Relaxed structures from a DFT study of an O vacancy holding one H in amorphous InGaZnO4 (cooled at 270 K/ps)

They can include metastable forms and reference structures, such as a clean host or a free molecule. Learned potentials proposed many of the starting structures, and made any amorphous part.

A periodic cell (Ga24HIn24O95Zn24, charge +1), relaxed in HSE06:
168
Lattice="13.0612 0 0 0 13.0612 0 0 0 13.0612" pbc="T T T"
In 2.183 12.143 0.003
In 3.829 8.72 0.111
Ga 1.3 2.572 0.229
O 2.212 4.254 0.152
O 9.565 5.995 0.502
O 3.571 10.7 0.532
O 10.498 12.959 0.55
O 12.566 1.933 0.611
Ga 6.599 3.754 0.593
In 7.692 7.015 0.619
O 10.911 10.1 0.64
Ga 11.811 11.684 0.646
O 8.552 9.002 1.026
In 6.772 10.232 0.977
O 5.797 8.244 1.052
O 7.674 12.179 1.136
In 11.469 6.217 1.169
O 5.169 4.141 1.669
In 5.804 13.026 1.887
O 7.804 3.457 1.988
Ga 11.775 1.192 2.105
O 1.829 2.613 2.086
In 3.192 4.329 2.121
O 2.323 12.527 2.061
O 11.65 7.977 2.175
O 11.43 4.51 2.303
O 3.5 8.385 2.345
O 12.377 12.473 2.267
Zn 9.145 12.874 2.27
In 10.103 9.471 2.538
O 5.515 11.062 2.472
O 10.035 1.555 2.629
Zn 9.687 3.547 2.628
In 3.454 10.539 2.642
O 4.483 1.367 2.673
O 1.559 5.454 2.708
O 7.055 6.52 2.661
Ga 2.678 1.142 2.758
Ga 5.269 7.613 2.756
O 1.199 10.022 2.751
Zn 6.582 4.665 3.013
H 7.352 1.675 3.223
Ga 12.948 8.829 3.192
In 0.145 4.04 3.252
O 9.288 11.284 3.391
O 7.147 0.753 3.465
O 4.348 6.159 3.493
In 0.881 11.884 3.571
O 12.59 2.065 3.659
In 2.433 7.065 3.834
Zn 7.764 7.606 4.026
O 11.722 9.911 4.118
O 6.01 8.57 4.187
Zn 4.824 2.487 4.29
O 0.527 7.577 4.302
O 9.162 8.732 4.271
O 1.84 0.713 4.37
O 3.27 3.636 4.366
O 3.013 11.308 4.571
Zn 10.814 11.91 4.627
O 9.637 3.501 4.71
O 6.192 3.936 4.746
In 9.902 1.315 4.915
In 8.19 10.475 5.134
O 12.727 12.513 5.183
Ga 6.668 0.497 5.339
Ga 0.069 1.312 5.304
O 13.014 4.566 5.339
In 4.648 5.268 5.438
O 4.917 0.996 5.524
Zn 7.935 3.637 5.673
O 2.58 5.912 5.725
O 2.908 8.443 5.654
Zn 12.877 6.577 5.79
Ga 11.146 9.192 5.777
Zn 11.188 3.91 5.906
In 3.059 0.134 5.99
O 7.954 1.622 6.033
Ga 5.639 8.611 6.011
Ga 3.022 10.197 6.046
O 6.899 11.886 5.993
In 2.01 3.909 6.085
O 10.039 10.699 6.081
O 11.149 7.424 6.169
O 11.579 1.943 6.282
O 5.489 6.862 6.531
O 7.383 9.06 6.517
O 1.48 1.778 6.626
O 4.718 10.043 6.747
Zn 12.981 11.677 6.919
Ga 2.492 7.249 7.019
O 1.919 11.453 6.956
O 4.153 4.098 7.146
O 12.31 9.884 7.094
O 7.717 4.421 7.413
O 0.723 7.223 7.463
O 10.676 4.698 7.632
Zn 5.691 11.479 7.596
Zn 5.954 3.857 7.933
Zn 10.706 6.701 7.886
Zn 10.179 11.433 7.869
O 3.992 12.818 7.92
Zn 7.953 1.345 8.007
O 1.409 4.163 8.103
Ga 8.012 8.734 8.217
O 11.807 12.545 8.191
In 11.064 1.425 8.333
O 6.194 1.993 8.393
Ga 1.273 2.188 8.516
O 3.466 6.789 8.521
Zn 5.489 6.76 8.489
In 0.287 8.958 8.54
Ga 9.103 4.352 8.611
O 9.019 7.264 8.571
O 9.109 12.976 8.586
Ga 4.602 1.288 8.785
Zn 12.541 4.571 8.782
O 8.981 10.164 8.782
O 12.593 2.647 8.948
O 2.342 9.335 8.891
O 9.35 2.514 8.953
In 3.239 4.671 9.093
In 2.324 11.554 9.054
O 6.429 8.328 9.193
O 3.134 2.446 9.268
O 1.376 0.49 9.406
O 5.389 5.026 9.508
O 6.14 11.509 9.476
O 11.746 6.139 9.557
O 0.429 10.973 9.912
In 8.142 11.662 9.933
Zn 12.671 12.743 10.03
O 8.599 5.017 10.303
In 2.75 7.753 10.294
Zn 8.928 7.02 10.469
O 12.944 8.521 10.53
O 4.816 0.787 10.556
O 2.093 5.737 10.624
O 11.375 0.922 10.788
Zn 2.746 1.098 10.798
Zn 9.392 1.709 10.788
Zn 6.64 4.702 10.894
Ga 6.189 8.569 11.013
O 2.977 11.816 11.03
Ga 11.936 7.108 11.074
O 7.928 0.47 11.244
In 5.001 11.741 11.268
O 4.539 7.827 11.403
Ga 0.685 9.934 11.448
O 10.364 7.927 11.571
Ga 6.237 1.196 11.693
O 0.325 3.323 11.696
O 7.707 7.867 11.719
O 8.979 10.849 11.665
Ga 11.832 2.312 11.966
O 6.47 2.927 12.02
O 10.135 3.011 12.023
Ga 1.092 5.027 11.981
O 2.055 8.821 11.997
O 6.014 10.134 12.041
Zn 9.229 4.651 12.238
O 12.705 6.145 12.486
Ga 9.647 9.362 12.483
O 2.163 1.103 12.587
O 7.142 5.245 12.705
O 0.278 11.287 12.685
Zn 8.899 12.495 12.682
O 5.448 0.047 12.897
